Relaxed point defects in MgHgSi2P4 (I-4)

Each is one defect in a periodic cell, named by the atoms that it adds and removes. Nearby atoms may have rearranged, and its site needn't be the most stable one. Unless it was free, the lattice is the bulk crystal's, which may come from another functional.

One interstitial P atom (Hg6Mg6P25Si12, charge -3), loosely relaxed in r2SCAN:
49
Lattice="2.8372 -8.5116 -5.2141 2.8372 8.5116 -5.2141 8.5116 -2.8372 5.2141" pbc="T T T"
Hg 5.691 -2.762 -7.959
Hg 5.947 2.761 -7.541
P 7.176 -4.361 -6.591
P 4.255 4.532 -6.638
P 4.318 -1.183 -6.482
P 7.387 0.985 -6.484
P 9.677 -0.754 -5.711
Si 5.617 -5.442 -5.379
Mg 2.944 2.845 -5.281
Si 5.785 -0.017 -5.217
Mg 8.696 -2.967 -5.129
Si 11.545 0.036 -4.933
P 6.686 3.946 -4.354
P 4.304 7.16 -4.307
P 6.72 -6.937 -4.195
P 4.551 1.404 -3.952
P 4.466 -4.17 -3.929
P 6.923 -1.473 -3.926
P 10.268 -4.365 -3.787
P 12.747 -1.431 -3.798
P 10.312 1.528 -3.818
Si 5.525 -8.467 -3.09
Hg 2.866 0.012 -2.682
P 7.404 -9.423 -2.551
Hg 8.383 -5.782 -2.576
Si 11.46 -2.855 -2.619
Si 5.683 -2.795 -2.615
Hg 8.545 0.064 -2.587
Si 5.733 2.866 -2.632
Hg 7.517 5.117 -2.209
P 9.773 4.119 -1.45
P 1.415 1.77 -1.388
P 9.961 -7.379 -1.297
P 7.114 -3.946 -1.294
P 10.045 -1.674 -1.339
P 4.311 -1.634 -1.275
P 7.036 1.638 -1.23
Si 2.808 -2.853 -0.12
Si 8.543 2.867 -0.052
Mg 5.852 -5.73 -0.044
Mg 11.329 -5.66 -0.037
Si 8.594 -2.768 -0.018
Mg 5.67 -0.036 0.199
P 9.738 1.402 1.184
P 9.7 -4.25 1.261
P 7.389 -1.49 1.313
Si 8.523 0.011 2.481
Si 8.517 -5.537 2.699
Mg 8.347 -2.713 4.91

One interstitial P atom (Hg6Mg6P25Si12, charge -1), loosely relaxed in r2SCAN:
49
Lattice="2.8372 -8.5116 -5.2141 2.8372 8.5116 -5.2141 8.5116 -2.8372 5.2141" pbc="T T T"
Hg 5.685 -2.853 -7.893
Hg 5.647 2.805 -7.86
Si 8.466 0.01 -7.795
P 4.26 -1.19 -6.554
P 7.086 -4.493 -6.513
P 9.864 -1.152 -6.471
P 7.084 1.183 -6.473
P 4.282 4.522 -6.518
Si 5.621 -5.655 -5.259
Mg 8.522 -2.866 -5.218
Mg 2.898 -2.812 -5.199
Si 5.668 -0.029 -5.219
Si 11.119 0.152 -5.051
Mg 8.466 2.8 -5.108
P 6.733 -7.111 -3.983
P 10.231 -4.299 -3.975
P 12.454 -1.376 -3.999
P 4.467 7.167 -3.974
P 4.47 -4.247 -3.934
P 6.801 -1.507 -3.937
P 4.481 1.389 -3.941
P 6.783 4.254 -3.902
P 9.949 1.396 -3.627
Hg 8.288 -5.448 -2.858
Si 11.397 -2.865 -2.696
Si 5.607 -2.832 -2.565
Si 5.625 2.821 -2.608
Si 11.323 2.823 -2.563
P 9.594 -8.221 -2.477
Hg 2.851 -0.042 -2.515
Hg 8.279 -0.131 -2.39
P 9.955 -1.811 -1.374
P 1.404 1.699 -1.364
P 6.943 -4.072 -1.286
P 9.953 4.049 -1.28
P 4.329 -1.614 -1.187
P 6.962 1.665 -1.204
P 9.452 -6.834 -0.895
Mg 11.437 -0.113 -0.203
Mg 11.314 -11.242 -0.068
Si 8.607 -3.097 -0.139
Si 8.536 2.8 -0.069
Si 2.825 -2.802 0.002
Mg 5.767 0.004 0.297
P 7.549 -1.627 1.015
P 9.868 1.372 1.038
P 9.725 -4.365 1.33
Si 8.759 -0.161 2.213
Hg 5.751 -2.814 2.524

One interstitial P atom (Hg6Mg6P25Si12, charge +1), loosely relaxed in r2SCAN:
49
Lattice="2.8372 -8.5116 -5.2141 2.8372 8.5116 -5.2141 8.5116 -2.8372 5.2141" pbc="T T T"
Hg 5.734 -2.994 -7.768
Si 8.397 -0.125 -7.785
P 4.308 4.538 -6.564
P 4.357 -1.162 -6.529
P 9.929 -1.209 -6.499
P 7.124 1.157 -6.468
P 7.171 -4.571 -6.376
Mg 2.973 2.803 -5.323
Si 5.603 -5.682 -5.204
Mg 2.954 -2.737 -5.217
Si 5.718 -0.001 -5.183
Mg 8.603 -2.92 -5.1
Mg 8.423 2.813 -5.087
P 6.594 -7.262 -3.963
P 12.558 -1.428 -4.024
P 10.273 1.474 -4.023
P 10.428 -4.372 -3.894
P 4.492 -4.198 -3.899
P 6.872 -1.468 -3.927
P 4.545 1.432 -3.927
P 6.8 4.278 -3.902
P 4.42 7.012 -3.902
P 9.584 -6.282 -3.151
Hg 8.573 0.02 -2.733
Hg 2.865 -5.709 -2.616
Si 11.474 -2.82 -2.584
Si 5.584 -2.711 -2.56
Hg 2.869 -0.004 -2.633
Si 5.701 2.835 -2.586
Hg 7.41 -5.562 -2.339
P 9.999 -1.653 -1.374
P 7.19 1.67 -1.367
P 10.055 4.03 -1.394
P 10.235 -7.338 -1.338
P 1.449 1.619 -1.316
P 4.273 -1.513 -1.207
P 6.798 -3.736 -0.989
Si 8.546 -8.477 -0.094
Si 8.716 2.783 -0.12
Si 2.844 -2.793 -0.013
Si 8.583 -2.761 -0.021
Mg 0.053 -0.024 -0.025
Mg 5.781 0.187 0.11
P 9.74 -4.241 1.191
P 9.847 1.336 1.197
P 7.411 -1.364 1.265
Si 8.613 -5.646 2.526
Hg 5.711 -2.82 2.549
Si 8.695 -0.051 2.529

One interstitial P atom (Hg6Mg6P25Si12, charge +3), loosely relaxed in r2SCAN:
49
Lattice="2.8372 -8.5116 -5.2141 2.8372 8.5116 -5.2141 8.5116 -2.8372 5.2141" pbc="T T T"
Mg 5.67 -0.014 -10.382
Si 8.387 -0.109 -7.854
Hg 5.612 2.811 -7.843
Hg 5.566 -2.857 -7.745
P 4.129 4.493 -6.588
P 7.106 -4.48 -6.481
P 7.045 1.107 -6.534
P 4.19 -1.193 -6.416
P 9.832 -1.171 -6.449
Si 5.659 -5.616 -5.176
Mg 8.437 -2.833 -5.155
Si 5.645 -0.013 -5.178
Mg 2.783 -2.795 -5.101
Si 11.342 -0.086 -5.115
P 6.651 4.26 -4.09
P 10.12 1.395 -3.99
P 4.449 -4.23 -3.878
P 10.141 -4.195 -3.904
P 12.483 -1.535 -3.881
P 6.791 -1.44 -3.874
P 4.5 1.479 -3.947
P 4.414 7.001 -3.929
P 6.75 -7.08 -3.812
Hg 8.8 -5.921 -2.771
Si 5.491 -2.73 -2.596
Hg 8.45 0.035 -2.635
Hg 2.732 0.155 -2.642
Si 11.236 2.859 -2.64
Si 11.311 -2.858 -2.501
Si 5.653 2.786 -2.538
P 9.884 -1.628 -1.279
P 4.142 -1.523 -1.311
P 1.372 1.697 -1.194
P 7.064 1.66 -1.247
P 9.908 4.008 -1.21
P 9.963 -7.386 -1.121
Mg 6.461 -6.372 -1.053
P 6.79 -3.801 -1.031
Si 2.68 -2.748 -0.186
Mg 5.592 0.044 0.04
Mg 11.297 0.026 0.022
Si 8.47 2.847 0.048
Si 8.512 -2.737 0.082
P 5.886 -4.41 0.886
P 9.596 -4.225 1.318
P 7.33 -1.279 1.327
P 9.639 1.412 1.322
Si 8.521 0.046 2.698
Hg 5.78 -2.627 2.852

One interstitial P atom (Hg6Mg6P25Si12, charge -2, atomic moments summing to 0.3 μB), loosely relaxed in r2SCAN:
49
Lattice="2.8372 -8.5116 -5.2141 2.8372 8.5116 -5.2141 8.5116 -2.8372 5.2141" pbc="T T T"
Hg 5.66 -2.755 -7.961
Hg 5.851 2.837 -7.656
P 7.193 -4.363 -6.649
P 7.203 1.016 -6.592
P 4.256 4.516 -6.558
P 4.251 -1.22 -6.495
P 9.63 -0.597 -5.701
Si 5.671 -5.44 -5.353
Si 5.721 -0.038 -5.251
Mg 2.872 2.841 -5.263
Mg 8.632 -2.821 -5.234
Si 11.536 0.061 -4.91
P 4.312 7.116 -4.309
P 6.81 3.934 -4.239
P 6.726 -6.955 -4.141
P 4.502 1.381 -3.976
P 10.19 -4.267 -3.905
P 4.5 -4.162 -3.932
P 6.877 -1.455 -3.923
P 12.702 -1.438 -3.806
P 10.305 1.532 -3.753
Si 5.467 -8.49 -3.08
Si 5.687 2.792 -2.674
Hg 8.224 5.273 -2.679
Hg 8.441 -5.735 -2.597
Si 5.695 -2.81 -2.579
Si 11.419 -2.849 -2.62
Hg 2.876 -0.031 -2.611
Hg 8.503 0.058 -2.586
P 7.392 -9.439 -2.504
P 1.466 1.791 -1.381
P 9.944 -7.374 -1.28
P 7.086 -4.012 -1.263
P 10.002 -1.677 -1.335
P 9.86 4.088 -1.269
P 4.328 -1.651 -1.235
P 7.007 1.635 -1.241
Mg 5.851 -5.926 -0.117
Si 2.854 -2.894 -0.064
Mg 11.315 -5.687 -0.004
Si 8.582 -2.831 -0.025
Si 8.48 2.841 -0.016
Mg 5.659 -0.022 0.233
P 9.674 1.398 1.207
P 9.703 -4.265 1.303
P 7.407 -1.498 1.295
Si 8.505 0.005 2.539
Si 8.536 -5.552 2.743
Mg 8.43 -2.648 4.983

One interstitial P atom (Hg6Mg6P25Si12, atomic moments summing to 0.5 μB), loosely relaxed in r2SCAN:
49
Lattice="2.8372 -8.5116 -5.2141 2.8372 8.5116 -5.2141 8.5116 -2.8372 5.2141" pbc="T T T"
Hg 5.699 -2.841 -7.892
Si 8.471 0.023 -7.813
Hg 5.654 2.802 -7.843
P 7.086 -4.491 -6.526
P 4.264 -1.197 -6.545
P 9.887 -1.137 -6.486
P 7.091 1.173 -6.468
P 4.284 4.515 -6.512
Si 5.616 -5.646 -5.278
Mg 8.529 -2.864 -5.241
Mg 2.93 -2.801 -5.173
Si 5.671 -0.035 -5.212
Mg 8.466 2.797 -5.114
Si 11.08 0.097 -4.992
P 6.734 -7.113 -4.014
P 10.223 -4.289 -3.976
P 4.481 7.166 -3.979
P 4.477 -4.268 -3.928
P 6.819 -1.512 -3.944
P 12.435 -1.39 -3.946
P 4.487 1.391 -3.937
P 6.805 4.264 -3.902
P 9.943 1.403 -3.618
Hg 8.316 -5.487 -2.839
Si 11.371 -2.881 -2.653
P 9.582 -8.031 -2.612
Si 5.629 -2.856 -2.59
Si 5.634 2.827 -2.612
Hg 2.82 -0.026 -2.543
Si 11.324 2.819 -2.549
Hg 8.285 -0.133 -2.392
P 1.361 1.714 -1.36
P 6.972 -4.095 -1.291
P 9.943 -1.803 -1.334
P 9.959 4.063 -1.275
P 4.307 -1.643 -1.239
P 6.969 1.672 -1.206
P 9.522 -6.959 -0.815
Mg 11.447 -0.112 -0.193
Si 8.589 -3.085 -0.11
Si 8.535 2.816 -0.075
Mg 11.311 -11.249 -0.025
Si 2.832 -2.809 -0.001
Mg 5.707 -0.036 0.172
P 9.878 1.399 1.025
P 7.506 -1.605 1.054
P 9.709 -4.374 1.323
Si 8.779 -0.137 2.18
Hg 5.719 -2.805 2.575

One interstitial P atom (Hg6Mg6P25Si12, charge +2, atomic moments summing to 0.5 μB), loosely relaxed in r2SCAN:
49
Lattice="2.8372 -8.5116 -5.2141 2.8372 8.5116 -5.2141 8.5116 -2.8372 5.2141" pbc="T T T"
Hg 5.696 -2.745 -7.837
P 10.056 -0.982 -6.593
P 7.12 -4.443 -6.532
P 4.234 -1.131 -6.513
P 7.092 1.183 -6.515
P 4.291 4.496 -6.491
Mg 8.594 -2.791 -5.336
Si 5.68 -5.553 -5.208
Si 5.672 0.009 -5.223
Mg 2.858 2.868 -5.17
Mg 2.871 -8.41 -5.121
Mg 2.857 -2.681 -5.118
P 6.616 3.991 -4.173
P 6.899 -1.429 -4.004
P 6.838 -6.959 -3.912
P 4.507 -4.152 -3.931
P 10.179 -4.159 -3.942
P 12.509 -1.377 -3.883
P 4.455 1.368 -3.911
P 10.164 1.458 -3.888
P 4.565 7.151 -3.938
Si 5.66 -8.392 -2.65
Hg 8.447 4.563 -2.697
Hg 2.888 -5.623 -2.632
Hg 8.524 -5.549 -2.594
Si 5.709 -2.776 -2.639
Si 11.323 -2.775 -2.56
Hg 2.762 0.02 -2.584
Hg 8.481 -0.021 -2.608
Si 5.585 2.776 -2.589
Si 11.388 2.796 -2.565
P 4.315 -1.605 -1.328
P 7.111 1.717 -1.304
P 9.98 -7.159 -1.204
P 7.04 -3.937 -1.242
P 9.914 -1.613 -1.21
P 1.418 1.73 -1.217
P 10.099 3.928 -1.101
Mg 5.726 -5.738 -0.104
Si 2.86 -2.76 -0.06
Mg 5.575 0.188 -0.1
Si 8.462 -2.804 0.046
Si 8.613 -8.378 0.071
Si 8.509 2.83 0.099
P 9.602 -4.219 1.346
P 7.409 -1.128 1.332
P 9.708 1.435 1.343
P 5.339 -1.503 1.915
Si 8.57 0.168 2.778
